Relaxed structures from a DFT study of these cases:
- an O vacancy near the interface of amorphous SiO2 on amorphous InGaZnO4
- an O vacancy with added H and F near the interface of amorphous SiO2 on amorphous InGaZnO4

They can include metastable forms and reference structures, such as a clean host or a free molecule. Learned potentials proposed many of the starting structures, and made any amorphous part.

A periodic cell (FGa20HIn20O149Si35Zn20), relaxed in r2SCAN:
246
Lattice="11 0 0 0 11 0 0 0 26.3236" pbc="T T T"
O 4.753 10.327 0.03
Si 9.317 10.092 0.098
O 7.625 10.005 0.159
O 9.788 0.565 0.395
O 6.74 1.924 0.442
Zn 0.478 5.809 0.538
O 1.544 7.514 0.499
Zn 8.861 2.152 0.611
O 4.632 3.771 0.59
Ga 6.275 0.185 0.712
O 2.142 2.537 0.71
O 2.106 10.462 0.802
In 5.398 5.832 0.943
O 9.586 6.051 0.991
O 6.677 7.476 1.139
O 9.992 9.061 1.179
In 8.656 7.564 1.944
Ga 0.889 8.757 1.895
Zn 3.001 3.917 1.963
O 9.061 3.314 2.127
In 1.893 1.044 2.179
O 1.089 4.793 2.166
O 6.025 10.829 2.471
O 4.278 5.465 2.683
Zn 4.585 9.431 2.662
Ga 10.698 3.685 2.828
O 2.657 8.5 2.825
O 5.981 2.932 3.141
O 10.921 7.537 3.107
O 0.696 10.294 3.143
O 0.461 2.09 3.303
O 3.492 10.973 3.336
O 3.136 2.572 3.42
Zn 7.845 2.61 3.417
Zn 3.637 7.048 3.731
O 8.142 8.589 3.677
Ga 5.561 4.597 3.779
Zn 0.814 5.976 3.848
Zn 7.434 10.358 3.78
O 7.021 5.726 3.884
In 5.025 1.281 3.982
O 8.543 0.931 4.121
Ga 2.223 9.885 4.14
O 5.09 8.297 4.222
O 10.372 4.626 4.458
In 10.611 0.669 4.593
Zn 6.817 7.494 4.83
In 9.943 8.25 4.827
O 2.386 6.211 4.957
Ga 2.499 2.237 5.131
O 6.224 10.98 5.235
O 1.682 0.593 5.404
In 8.418 5.03 5.355
O 7.313 3.249 5.529
O 4.776 4.659 5.451
O 2.553 9.078 5.721
O 10.157 10.015 5.793
O 4.185 1.909 5.894
O 8.591 7.025 5.916
Zn 5.056 9.452 5.874
In 7.931 1.27 6.237
O 10.11 1.945 6.234
O 1.848 3.604 6.246
Ga 3.131 4.992 6.24
O 0.186 7.141 6.193
Zn 10.859 3.744 6.253
Ga 1.924 7.562 6.529
Ga 5.677 3.576 6.71
O 6.175 8.041 6.836
O 9.471 4.838 7.308
In 1.994 10.563 7.272
O 3.122 6.429 7.431
O 6.16 1.888 7.48
Ga 9.951 6.721 7.535
O 4.226 10.221 7.485
Ga 4.517 1.052 7.627
O 6.57 4.979 7.666
Zn 9.869 10.008 7.705
O 7.874 10.697 7.784
O 4.035 3.974 7.909
Zn 5.291 6.583 7.872
Ga 7.426 8.834 7.934
Zn 10.454 1.772 8.241
O 2.775 1.33 8.33
O 9.165 8.25 8.325
O 1.668 8.661 8.257
O 8.572 2.254 8.364
O 0.294 0.044 8.456
Ga 2.459 3.137 8.503
Ga 7.972 4.04 8.543
O 0.623 3.321 8.784
O 0.291 6.276 8.89
Ga 7.044 1.2 9.111
O 4.415 7.588 9.38
In 2.257 6.98 9.452
O 5.14 0.705 9.572
In 4.766 9.63 9.573
Ga 10.754 4.705 9.66
O 6.776 8.882 9.675
O 6.694 3.141 9.8
Zn 5.014 4.103 9.909
O 8.909 4.871 9.939
Zn 0.957 9.632 9.935
O 3.251 3.179 10.315
O 7.737 0.529 10.717
O 2.909 10.14 10.654
In 3.217 1.175 10.814
O 6.146 5.693 10.825
O 3.305 5.796 10.87
In 8.376 9.473 10.862
O 10.354 10.161 10.884
Ga 4.803 6.872 11.094
Ga 7.911 5.656 11.339
O 1.463 8.04 11.274
O 9.777 2.391 11.401
O 0.444 4.92 11.384
In 7.722 2.496 11.514
Zn 2.301 4.291 11.587
Ga 10.604 0.794 11.728
O 8.901 7.171 11.739
O 1.319 1.467 11.873
O 4.764 8.462 12.062
In 0.028 6.897 12.23
O 5.881 2.439 12.488
Zn 10.275 3.835 12.626
O 8.014 4.326 12.65
In 2.757 9.192 12.634
O 7.632 9.39 12.835
O 3.659 1.028 12.958
O 9.937 0.05 13.397
F 4.398 5.765 13.394
Si 5.132 1.416 13.542
O 2.51 3.999 13.523
Ga 5.798 9.11 13.517
O 5.966 0.016 13.628
Zn 8.556 7.864 13.628
Zn 7.937 0.152 13.672
O 10.324 5.522 13.727
O 10.478 8.372 13.716
O 2.025 6.666 13.809
O 1.383 10.261 13.831
In 1.854 1.791 13.914
O 10.867 2.655 14.129
Si 10.838 9.894 14.149
Si 3.043 5.37 14.158
O 8.214 2.007 14.278
In 6.694 3.591 14.282
O 6.668 7.711 14.469
O 4.085 9.173 14.498
H 1.518 6.891 14.605
O 5.169 2.286 14.882
Si 9.577 2.473 15.075
Si 9.814 5.419 15.24
O 6.342 5.195 15.401
O 8.662 6.564 15.473
O 9.13 3.977 15.576
Si 6.996 6.613 15.625
O 3.329 5.502 15.711
O 10.367 9.988 15.713
O 2.178 1.882 15.895
Si 4.096 9.599 16.081
O 0.104 5.626 16.188
O 9.873 1.504 16.322
O 5.43 10.489 16.303
O 2.778 10.396 16.545
O 7.947 10.76 16.52
Si 9.551 10.959 16.71
O 4.261 8.318 17.045
Si 2.498 0.908 17.111
O 6.63 7.162 17.093
O 4.419 3.661 17.192
Si 3.551 4.992 17.233
Si 6.54 0.124 17.27
O 6.333 1.724 17.443
Si 0.557 5.443 17.727
O 2.046 4.812 17.823
Si 5.254 7.392 17.919
O 3.802 1.305 18.016
Si 4.972 2.412 18.026
O 4.395 6.041 18.129
O 1.279 0.897 18.174
O 9.977 10.672 18.232
O 0.555 6.957 18.307
O 10.503 4.51 18.518
O 6.488 10.479 18.75
Si 10.971 0.661 19.062
O 10.104 2.007 19.303
O 5.751 8.033 19.327
O 5.345 2.944 19.515
O 2.588 8.098 19.593
Si 1.148 7.37 19.742
Si 10.315 3.521 19.792
Si 5.877 9.555 19.918
O 4.347 9.916 20.333
O 3.126 3.99 20.446
O 0.379 0.018 20.475
O 0.162 8.39 20.513
O 1.345 6.017 20.586
O 0.648 3.512 20.691
Si 4.696 3.774 20.729
O 9.066 4.027 20.701
O 5.311 5.268 20.9
Si 3.34 8.777 20.87
Si 1.778 4.56 21.107
O 6.732 9.735 21.263
Si 0.637 9.701 21.36
O 4.062 7.584 21.705
O 2.2 9.51 21.75
O 4.893 2.952 22.1
Si 5.044 6.353 22.075
Si 8.786 3.929 22.294
O 6.496 6.944 22.406
O 7.487 3.02 22.563
O 1.932 4.708 22.698
O 10.832 9.819 22.729
O 8.914 8.024 22.837
Si 6.755 10.332 22.791
O 6.064 0.792 22.889
Si 6.073 2.388 23.047
O 10.131 3.384 23
O 8.541 5.393 22.99
O 8.335 10.587 23.098
Si 7.867 6.864 23.22
O 4.393 5.543 23.344
Si 9.437 9.458 23.418
O 6.091 9.321 23.833
Si 2.93 5.066 23.906
O 5.748 2.838 24.566
Si 10.559 3.436 24.569
O 2.372 6.368 24.708
O 0.739 2.357 24.796
O 2.973 3.711 24.797
O 7.594 6.907 24.824
O 9.694 9.402 24.999
O 2.986 0.941 25.108
O 10.902 4.933 25.14
O 2.829 9.107 25.06
O 9.13 3.173 25.33
Si 2.24 2.382 25.422
In 8.705 5.264 25.673
Si 2.753 7.6 25.701
In 6.205 8.454 25.653
Si 3.15 10.496 25.883
Si 5.939 3.223 26.126
O 4.304 7.307 26.188
O 6.859 4.57 26.308

A periodic cell (FGa20HIn20O149Si35Zn20, charge +2), relaxed in r2SCAN:
246
Lattice="11 0 0 0 11 0 0 0 26.3236" pbc="T T T"
O 6.874 4.569 0.021
Si 9.322 10.117 0.12
O 7.626 9.999 0.189
O 4.704 10.293 0.162
O 6.71 1.921 0.42
O 9.766 0.577 0.515
O 1.555 7.485 0.531
Zn 8.83 2.171 0.608
O 4.635 3.79 0.609
Zn 0.472 5.797 0.552
Ga 6.27 0.182 0.723
O 2.151 2.516 0.744
O 2.04 10.417 0.834
In 5.413 5.829 0.954
O 9.574 6.033 1.016
O 6.663 7.493 1.173
O 10.012 9.059 1.174
In 8.659 7.586 1.906
Ga 0.91 8.775 1.868
Zn 3.021 3.896 1.966
In 1.881 1.03 2.196
O 9.079 3.279 2.173
O 1.096 4.77 2.19
O 6.046 10.848 2.498
Zn 4.592 9.44 2.611
O 4.304 5.454 2.711
O 2.692 8.496 2.822
Ga 10.715 3.662 2.855
O 10.96 7.544 3.114
O 6.003 2.903 3.183
O 0.707 10.282 3.182
O 3.493 10.971 3.341
O 0.506 2.091 3.384
Zn 7.861 2.566 3.436
O 3.17 2.574 3.456
Zn 3.662 7.047 3.727
O 8.164 8.575 3.673
Ga 5.559 4.565 3.803
Zn 0.834 5.97 3.83
Zn 7.44 10.338 3.789
O 7.013 5.693 3.923
In 5.029 1.257 4.002
Ga 2.248 9.854 4.14
O 8.559 0.9 4.172
O 5.113 8.306 4.213
O 10.38 4.615 4.482
In 10.633 0.634 4.621
Zn 6.831 7.481 4.808
In 9.963 8.226 4.818
O 2.406 6.194 4.955
Ga 2.51 2.21 5.146
O 6.234 10.958 5.258
O 1.704 0.568 5.445
In 8.419 5.005 5.364
O 4.784 4.62 5.486
O 7.327 3.222 5.573
O 2.579 9.049 5.721
O 10.173 9.976 5.814
O 4.195 1.882 5.933
O 8.61 7.001 5.903
Zn 5.064 9.427 5.879
Zn 10.873 3.718 6.247
Ga 3.131 4.966 6.229
O 0.205 7.114 6.189
In 7.947 1.243 6.263
O 10.136 1.919 6.254
O 1.865 3.578 6.273
Ga 1.944 7.531 6.523
Ga 5.682 3.535 6.742
O 6.191 8.009 6.836
O 9.474 4.807 7.302
In 2.021 10.518 7.282
O 3.145 6.39 7.427
O 6.176 1.845 7.507
Ga 9.981 6.676 7.528
O 4.237 10.178 7.506
Ga 4.537 1.005 7.655
O 6.58 4.951 7.682
Zn 9.898 9.958 7.727
O 7.905 10.651 7.788
Zn 5.314 6.549 7.874
Ga 7.446 8.796 7.925
O 4.055 3.931 7.969
Zn 10.479 1.738 8.242
O 1.68 8.616 8.238
O 9.179 8.195 8.315
O 2.794 1.285 8.378
O 8.591 2.215 8.367
O 0.323 0.007 8.46
Ga 2.481 3.096 8.537
Ga 7.998 4.008 8.548
O 0.65 3.273 8.81
O 0.347 6.189 8.85
Ga 7.063 1.167 9.134
In 2.279 6.943 9.439
O 4.432 7.558 9.372
O 5.158 0.65 9.59
In 4.768 9.59 9.626
Ga 10.802 4.665 9.698
O 6.78 8.838 9.659
O 6.719 3.114 9.794
Zn 5.023 4.04 9.946
O 8.955 4.843 9.936
Zn 0.949 9.574 9.942
O 3.239 3.118 10.374
O 7.77 0.493 10.73
O 2.9 10.044 10.687
In 3.141 1.09 10.796
O 6.183 5.668 10.801
O 3.373 5.752 10.837
O 10.285 10.092 10.797
In 8.346 9.386 10.888
Ga 4.855 6.851 11.091
O 1.381 7.981 11.165
O 9.772 2.378 11.347
Ga 7.946 5.631 11.329
O 0.529 4.864 11.413
In 7.722 2.473 11.526
Ga 10.486 0.721 11.633
Zn 2.389 4.303 11.645
O 8.902 7.154 11.73
O 1.232 1.279 11.816
O 4.775 8.463 12.025
O 5.859 2.451 12.415
In 0.125 6.835 12.363
Zn 10.306 3.772 12.617
O 8.022 4.306 12.636
In 2.704 8.901 12.681
O 7.565 9.395 12.834
O 3.584 1.112 12.909
O 9.901 10.999 13.344
F 4.573 6.095 13.435
Si 5.066 1.476 13.474
O 2.132 6.903 13.529
Ga 5.75 9.141 13.534
O 5.895 0.076 13.623
O 2.817 4.286 13.648
Zn 8.476 7.82 13.604
Zn 7.88 0.143 13.67
O 10.352 5.438 13.721
O 10.377 8.325 13.681
O 1.314 10.124 13.819
In 1.65 1.3 13.89
O 10.86 2.565 14.088
H 3.439 3.638 14.07
Si 10.738 9.819 14.139
O 8.184 1.988 14.238
Si 3.153 5.857 14.167
In 6.712 3.612 14.282
O 6.635 7.753 14.498
O 4.058 9.179 14.498
O 5.002 2.472 14.737
Si 9.561 2.442 15.044
Si 9.806 5.399 15.231
O 6.318 5.214 15.381
O 8.637 6.539 15.392
O 9.106 3.948 15.519
Si 6.981 6.627 15.628
O 2.166 1.832 15.749
O 3.378 5.854 15.733
O 10.256 9.961 15.684
Si 4.082 9.627 16.09
O 0.04 5.625 16.212
O 9.85 1.478 16.288
O 5.384 10.572 16.269
O 2.749 10.408 16.539
O 7.885 10.801 16.558
Si 9.495 10.951 16.72
Si 2.462 0.943 17.052
O 4.362 3.787 17.065
O 6.662 7.163 17.107
O 4.316 8.377 17.067
Si 3.554 5.16 17.206
Si 6.468 0.214 17.27
O 6.263 1.827 17.335
Si 0.531 5.478 17.738
O 2.054 4.923 17.769
O 3.748 1.426 17.924
Si 4.912 2.543 17.927
Si 5.303 7.447 17.949
O 1.225 0.973 18.084
O 4.431 6.108 18.177
O 9.973 10.672 18.221
O 0.479 6.975 18.346
O 10.537 4.483 18.529
O 6.372 10.623 18.77
Si 10.97 0.678 19.037
O 10.083 2.002 19.322
O 5.812 8.119 19.33
O 5.29 3.067 19.413
O 2.536 8.067 19.637
Si 10.331 3.513 19.811
Si 1.076 7.373 19.785
Si 5.827 9.64 19.933
O 4.279 9.918 20.328
O 0.457 0.023 20.414
O 3.125 4.105 20.45
O 0.107 8.414 20.547
O 1.235 6.017 20.637
O 0.67 3.477 20.705
Si 4.695 3.849 20.688
O 9.094 4.054 20.722
O 5.353 5.318 20.907
Si 3.299 8.767 20.895
Si 1.751 4.576 21.131
O 6.668 9.819 21.289
Si 0.62 9.731 21.359
O 4.062 7.598 21.727
O 2.165 9.488 21.794
O 4.916 2.982 22.032
Si 5.048 6.374 22.097
Si 8.799 3.956 22.309
O 6.487 6.979 22.473
O 7.495 3.055 22.578
O 1.917 4.692 22.726
O 10.778 9.931 22.698
Si 6.701 10.383 22.827
O 6.023 0.845 22.941
O 8.911 8.07 22.876
Si 6.063 2.444 23.031
O 10.139 3.4 23.023
O 8.557 5.421 23.028
O 8.278 10.623 23.146
Si 7.88 6.894 23.245
O 4.386 5.535 23.348
Si 9.418 9.524 23.424
Si 2.934 5.039 23.916
O 6.027 9.381 23.882
O 5.727 2.922 24.547
Si 10.561 3.428 24.589
O 0.727 2.338 24.842
O 2.973 3.678 24.814
O 2.382 6.326 24.753
O 7.613 6.935 24.86
O 9.718 9.489 25.006
O 2.826 9.08 25.099
O 2.976 0.907 25.167
O 10.903 4.921 25.177
O 9.122 3.173 25.341
Si 2.235 2.36 25.445
In 8.712 5.268 25.66
Si 2.761 7.566 25.724
In 6.208 8.447 25.654
Si 3.121 10.461 25.931
Si 5.93 3.241 26.114
O 4.315 7.295 26.216

A periodic cell (FGa20HIn20O149Si35Zn20, charge +2), relaxed in r2SCAN:
246
Lattice="11 0 0 0 11 0 0 0 26.3236" pbc="T T T"
Si 9.323 10.124 0.11
O 4.709 10.3 0.146
O 7.628 10.005 0.184
O 6.716 1.928 0.42
O 9.772 0.583 0.5
Zn 0.473 5.807 0.54
O 1.555 7.497 0.522
Zn 8.834 2.175 0.597
O 4.639 3.792 0.598
Ga 6.272 0.188 0.715
O 2.152 2.527 0.732
O 2.045 10.428 0.823
In 5.413 5.832 0.937
O 9.574 6.039 1.003
O 6.661 7.497 1.161
O 10.012 9.066 1.166
In 8.657 7.592 1.89
Ga 0.909 8.782 1.859
Zn 3.019 3.905 1.955
In 1.88 1.04 2.183
O 9.076 3.289 2.158
O 1.094 4.78 2.179
O 6.044 10.853 2.489
Zn 4.591 9.446 2.605
O 4.302 5.462 2.696
Ga 10.711 3.672 2.84
O 2.692 8.505 2.813
O 10.958 7.551 3.098
O 5.998 2.912 3.174
O 0.705 10.289 3.172
O 3.492 10.98 3.33
O 0.5 2.098 3.365
O 3.167 2.582 3.444
Zn 7.856 2.571 3.416
Zn 3.661 7.054 3.713
O 8.158 8.581 3.658
Ga 5.551 4.572 3.794
Zn 0.828 5.979 3.822
Zn 7.438 10.345 3.78
O 7.007 5.699 3.916
In 5.028 1.265 3.992
Ga 2.247 9.865 4.129
O 8.554 0.91 4.157
O 5.112 8.311 4.206
O 10.374 4.622 4.467
In 10.629 0.647 4.608
Zn 6.83 7.487 4.798
In 9.96 8.242 4.795
O 2.403 6.206 4.942
Ga 2.509 2.222 5.136
O 6.231 10.965 5.249
O 1.702 0.58 5.432
In 8.414 5.004 5.35
O 4.773 4.629 5.476
O 7.314 3.225 5.567
O 2.588 9.066 5.71
O 10.158 9.991 5.798
O 4.197 1.897 5.925
O 8.613 7.004 5.885
Zn 5.063 9.432 5.872
O 10.129 1.924 6.245
O 1.855 3.589 6.249
Zn 10.867 3.723 6.233
Ga 3.12 4.975 6.22
O 0.205 7.141 6.162
In 7.94 1.249 6.252
Ga 1.945 7.547 6.504
Ga 5.663 3.532 6.727
O 6.191 8.015 6.831
O 9.471 4.813 7.285
In 2.018 10.534 7.271
O 3.146 6.405 7.41
O 6.167 1.85 7.506
Ga 9.969 6.692 7.489
O 4.242 10.185 7.503
Ga 4.529 1.013 7.653
O 6.56 4.946 7.676
Zn 9.895 9.968 7.711
O 7.897 10.662 7.782
Zn 5.306 6.552 7.859
Ga 7.441 8.807 7.924
O 4.037 3.934 7.966
Zn 10.47 1.746 8.238
O 1.685 8.637 8.225
O 9.177 8.207 8.296
O 2.789 1.288 8.367
O 8.582 2.223 8.354
O 0.315 0.014 8.452
Ga 2.473 3.093 8.545
Ga 7.973 4.006 8.539
O 0.643 3.285 8.8
O 0.343 6.21 8.799
Ga 7.059 1.174 9.126
In 2.268 6.956 9.415
O 4.432 7.557 9.366
O 5.146 0.658 9.596
Ga 10.769 4.695 9.637
In 4.772 9.59 9.613
O 6.785 8.847 9.662
O 6.711 3.104 9.805
Zn 5.015 4.035 9.945
O 8.928 4.863 9.9
Zn 0.956 9.594 9.938
O 3.232 3.119 10.382
O 7.747 0.491 10.721
O 2.931 10.055 10.711
In 3.198 1.098 10.839
O 6.168 5.649 10.802
O 3.333 5.743 10.808
O 10.302 10.114 10.816
In 8.357 9.408 10.889
Ga 4.829 6.822 11.075
O 1.395 7.998 11.139
O 9.763 2.364 11.341
Ga 7.937 5.635 11.311
O 0.453 4.901 11.363
In 7.705 2.452 11.546
Zn 2.3 4.307 11.588
Ga 10.529 0.74 11.655
O 8.91 7.148 11.716
O 1.274 1.302 11.836
O 4.783 8.399 12.047
In 0.123 6.868 12.327
O 5.858 2.499 12.481
Zn 10.213 3.82 12.566
O 8.064 4.311 12.621
In 2.731 8.922 12.683
O 7.625 9.38 12.849
O 3.635 1.123 12.959
O 9.951 0.034 13.371
F 4.403 5.74 13.365
O 5.948 0.037 13.526
Si 5.127 1.451 13.53
Ga 5.783 9.121 13.511
O 2.327 4.363 13.646
O 2.135 7.013 13.557
Zn 8.507 7.799 13.598
Zn 7.92 0.13 13.71
O 10.399 5.465 13.727
O 10.4 8.349 13.66
O 1.352 10.143 13.824
In 1.722 1.312 13.91
O 10.947 2.676 14.072
H 1.484 4.127 14.082
Si 10.778 9.831 14.14
O 8.271 2 14.184
Si 3.009 5.821 14.16
In 6.738 3.584 14.318
O 6.628 7.697 14.446
O 4.1 9.207 14.486
O 5.237 2.264 14.894
Si 9.631 2.467 15.006
Si 9.825 5.414 15.227
O 6.335 5.199 15.388
O 8.651 6.547 15.389
O 9.133 3.956 15.505
Si 6.987 6.617 15.611
O 3.317 5.809 15.711
O 10.296 9.95 15.688
O 2.145 1.867 15.785
Si 4.117 9.648 16.076
O 9.932 1.485 16.234
O 0.073 5.615 16.202
O 5.434 10.571 16.261
O 2.786 10.442 16.512
O 7.929 10.845 16.509
Si 9.54 10.972 16.694
Si 2.486 0.96 17.064
O 4.39 3.775 17.053
O 6.662 7.183 17.077
O 4.318 8.392 17.054
Si 3.555 5.131 17.183
Si 6.515 0.216 17.262
O 6.316 1.82 17.404
Si 0.555 5.479 17.736
O 2.063 4.886 17.774
O 3.781 1.425 17.929
Si 4.945 2.542 17.932
Si 5.3 7.448 17.925
O 1.264 0.961 18.116
O 4.428 6.106 18.131
O 9.986 10.703 18.205
O 0.529 6.986 18.321
O 10.53 4.519 18.529
O 6.446 10.572 18.743
Si 10.979 0.699 19.037
O 10.095 2.03 19.293
O 5.809 8.095 19.319
O 5.302 3.089 19.416
O 2.571 8.084 19.622
Si 10.328 3.537 19.803
Si 1.112 7.39 19.765
Si 5.863 9.621 19.912
O 4.319 9.934 20.304
O 0.423 0.051 20.432
O 3.124 4.097 20.448
O 0.139 8.433 20.52
O 1.262 6.035 20.621
O 0.664 3.502 20.699
Si 4.696 3.861 20.687
O 9.087 4.064 20.715
O 5.336 5.339 20.898
Si 3.326 8.796 20.877
Si 1.756 4.59 21.123
Si 0.633 9.746 21.348
O 6.697 9.796 21.274
O 4.073 7.63 21.731
O 2.189 9.532 21.76
O 4.921 2.998 22.032
Si 5.047 6.393 22.092
Si 8.801 3.962 22.304
O 6.493 6.982 22.465
O 7.499 3.061 22.576
O 1.915 4.709 22.719
O 10.806 9.906 22.702
Si 6.723 10.382 22.804
O 6.039 0.844 22.898
O 8.92 8.07 22.865
Si 6.069 2.441 23.018
O 10.143 3.406 23.012
O 8.56 5.425 23.029
O 8.301 10.627 23.121
Si 7.884 6.901 23.239
O 4.385 5.554 23.343
Si 9.432 9.522 23.414
Si 2.933 5.053 23.909
O 6.05 9.392 23.87
O 5.728 2.898 24.541
Si 10.566 3.433 24.578
O 2.378 6.336 24.747
O 0.733 2.345 24.828
O 2.977 3.69 24.803
O 7.617 6.945 24.853
O 9.717 9.49 24.998
O 2.828 9.09 25.088
O 2.982 0.918 25.157
O 10.907 4.926 25.168
O 9.128 3.177 25.33
Si 2.24 2.371 25.434
In 8.714 5.271 25.646
In 6.21 8.455 25.643
Si 2.761 7.578 25.715
Si 3.125 10.471 25.919
Si 5.933 3.241 26.103
O 4.316 7.303 26.205
O 6.872 4.574 26.319

A periodic cell (FGa20HIn20O149Si35Zn20, charge +2), relaxed in r2SCAN:
246
Lattice="11 0 0 0 11 0 0 0 26.3236" pbc="T T T"
O 6.873 4.585 0.03
Si 9.302 10.127 0.127
O 7.608 10.021 0.194
O 4.656 10.299 0.221
O 6.682 1.943 0.372
O 9.753 0.594 0.484
Zn 0.481 5.816 0.548
O 1.556 7.498 0.517
Zn 8.806 2.183 0.605
O 4.616 3.829 0.575
Ga 6.249 0.21 0.694
O 2.118 2.535 0.716
O 1.975 10.426 0.793
In 5.427 5.849 0.965
O 9.589 6.039 1.041
O 6.709 7.488 1.183
O 9.997 9.084 1.19
Ga 0.895 8.816 1.846
Zn 3.008 3.935 1.922
In 8.694 7.592 1.962
In 1.824 1.062 2.161
O 9.064 3.289 2.165
O 1.09 4.808 2.196
Zn 4.547 9.511 2.508
O 6.046 10.925 2.473
O 4.298 5.503 2.701
O 2.639 8.543 2.795
Ga 10.686 3.72 2.852
O 10.924 7.574 3.115
O 0.679 10.352 3.136
O 6.012 2.994 3.167
O 3.465 0.019 3.257
O 0.499 2.162 3.392
O 3.168 2.62 3.381
Zn 7.857 2.612 3.462
Zn 3.635 7.109 3.691
O 8.176 8.647 3.703
Ga 5.557 4.644 3.809
Zn 0.827 6.009 3.839
Zn 7.394 10.396 3.793
In 4.99 1.334 3.91
O 7.024 5.774 3.917
O 5.093 8.382 4.104
Ga 2.221 9.924 4.102
O 8.556 0.93 4.201
O 10.325 4.681 4.473
In 10.632 0.69 4.621
Zn 6.784 7.559 4.76
In 9.973 8.268 4.844
O 2.403 6.27 4.949
Ga 2.485 2.32 5.073
O 6.151 0.054 5.207
O 1.748 0.648 5.356
In 8.4 5.113 5.391
O 4.788 4.771 5.492
O 7.31 3.313 5.572
O 2.591 9.102 5.669
O 4.212 2.057 5.841
Zn 5.007 9.49 5.772
O 10.556 9.954 5.809
O 8.576 7.122 5.97
O 1.805 3.68 6.149
Zn 10.836 3.768 6.242
Ga 3.105 5.018 6.248
O 0.198 7.099 6.203
In 7.906 1.321 6.272
O 10.12 1.961 6.266
Ga 1.934 7.598 6.482
Ga 5.649 3.61 6.699
O 6.107 8.033 6.752
In 1.922 10.587 7.19
O 9.43 4.881 7.324
O 3.136 6.475 7.423
O 4.206 10.268 7.388
O 8.022 10.542 7.442
Ga 4.456 1.101 7.509
O 6.118 1.921 7.496
Ga 10.005 6.725 7.585
Zn 9.91 9.99 7.635
O 6.514 4.989 7.742
Zn 5.248 6.616 7.835
Ga 7.472 8.774 7.752
O 3.957 4.004 7.926
O 2.733 1.346 8.191
O 1.668 8.681 8.194
Zn 10.403 1.79 8.264
O 8.499 2.284 8.336
O 0.273 0.067 8.449
O 9.188 8.235 8.376
Ga 2.45 3.095 8.608
Ga 7.985 4.094 8.573
O 0.612 3.313 8.817
O 0.346 6.218 8.886
Ga 6.871 1.44 9.203
In 2.266 6.998 9.422
O 4.399 7.647 9.388
In 4.74 9.681 9.397
O 5.074 0.741 9.513
O 6.758 8.967 9.48
Ga 10.816 4.701 9.759
O 6.675 3.239 9.894
Zn 4.977 4.22 9.873
Zn 0.935 9.674 9.857
O 8.965 4.797 10.012
O 3.273 3.134 10.349
O 7.785 0.594 10.563
In 8.373 9.549 10.629
O 2.925 10.16 10.563
O 3.433 5.77 10.804
O 6.216 5.844 10.784
O 10.329 10.158 10.843
In 3.402 1.168 10.965
Ga 4.841 6.958 11.095
O 1.376 8.04 11.113
O 0.635 4.906 11.43
Ga 7.936 5.598 11.4
O 9.762 2.385 11.499
Ga 10.584 0.759 11.721
In 7.678 2.447 11.655
O 1.344 1.271 11.849
Zn 2.546 4.361 11.756
O 9.029 7.021 11.761
O 5.706 1.836 12.134
O 4.701 8.515 12.148
In 0.215 6.848 12.406
In 2.601 9.206 12.486
Zn 10.592 3.725 12.647
O 7.658 9.383 12.601
O 7.698 4.281 12.704
O 3.666 0.552 13.075
O 2.634 3.433 13.395
Ga 5.967 9.041 13.382
O 9.925 10.991 13.402
Si 5.142 1.166 13.489
Zn 8.595 7.841 13.476
F 4.508 6.299 13.611
O 2.169 7.306 13.628
Zn 7.973 0.043 13.716
O 10.35 5.396 13.716
O 10.448 8.346 13.716
In 1.81 1.488 13.919
O 1.354 10.208 13.888
O 6.01 10.818 13.901
H 3.313 3.655 14.044
O 8.175 1.949 14.199
O 10.877 2.528 14.161
Si 10.801 9.841 14.2
O 6.819 7.754 14.432
In 6.745 3.612 14.501
O 5.191 2.292 14.634
Si 3.422 7.007 14.579
Si 9.542 2.394 15.038
O 4.015 8.518 14.998
Si 9.835 5.343 15.24
O 9.053 3.91 15.493
O 6.324 5.29 15.482
O 8.716 6.508 15.489
Si 7.081 6.672 15.652
O 10.268 9.95 15.735
O 3.355 6.012 15.827
O 2.148 1.7 15.871
O 0.099 5.485 16.203
O 9.759 1.457 16.319
Si 4.042 9.411 16.428
O 5.309 10.394 16.366
O 7.84 10.731 16.531
O 2.709 10.254 16.69
Si 9.447 10.918 16.743
O 4.322 3.709 16.957
O 6.677 7.326 17.066
Si 2.421 0.817 17.154
Si 3.625 5.149 17.2
Si 6.432 0.1 17.291
O 6.189 1.714 17.329
O 4.285 8.35 17.585
Si 0.585 5.41 17.736
O 2.14 4.947 17.816
Si 4.851 2.487 17.899
O 3.705 1.357 18.002
Si 5.437 7.348 18.119
O 1.184 0.846 18.181
O 4.654 5.935 18.187
O 0.444 6.91 18.337
O 9.876 10.64 18.259
O 10.619 4.384 18.519
O 6.413 10.494 18.787
Si 10.89 0.612 19.094
O 5.248 3.092 19.348
O 10.04 1.96 19.355
O 6.028 7.96 19.498
O 2.499 7.938 19.661
Si 10.362 3.462 19.825
Si 1.018 7.296 19.793
Si 5.898 9.53 19.985
O 4.321 9.756 20.281
O 3.13 4.138 20.476
O 0.335 10.971 20.489
O 1.122 5.932 20.64
O 0.081 8.362 20.558
O 0.699 3.381 20.725
Si 4.698 3.837 20.666
O 9.133 4.066 20.706
O 5.397 5.281 20.922
Si 3.287 8.674 20.878
Si 1.73 4.534 21.151
O 6.684 9.835 21.343
Si 0.605 9.667 21.384
O 4.023 7.516 21.743
O 2.174 9.464 21.743
O 4.93 2.923 21.977
Si 5.051 6.327 22.111
Si 8.806 3.968 22.287
O 7.5 3.063 22.535
O 6.458 6.984 22.51
O 1.895 4.694 22.741
O 10.832 9.829 22.769
O 8.884 8.073 22.868
Si 6.741 10.402 22.874
O 6.061 0.858 23.005
Si 6.076 2.459 23.015
O 10.136 3.414 23.017
O 8.551 5.43 22.99
Si 7.871 6.887 23.245
O 8.328 10.636 23.155
O 4.393 5.473 23.348
Si 9.428 9.498 23.449
Si 2.933 5.019 23.92
O 6.067 9.405 23.931
O 5.729 2.994 24.509
Si 10.55 3.433 24.584
O 0.706 2.329 24.818
O 2.966 3.65 24.794
O 2.412 6.312 24.765
O 7.63 6.919 24.863
O 9.687 9.447 25.034
O 2.834 9.076 25.085
O 2.964 0.901 25.155
O 10.903 4.921 25.183
O 9.109 3.186 25.334
Si 2.212 2.348 25.424
In 8.72 5.274 25.694
Si 2.775 7.568 25.725
In 6.252 8.432 25.676
Si 3.091 10.457 25.925
Si 5.914 3.277 26.087
O 4.332 7.317 26.228
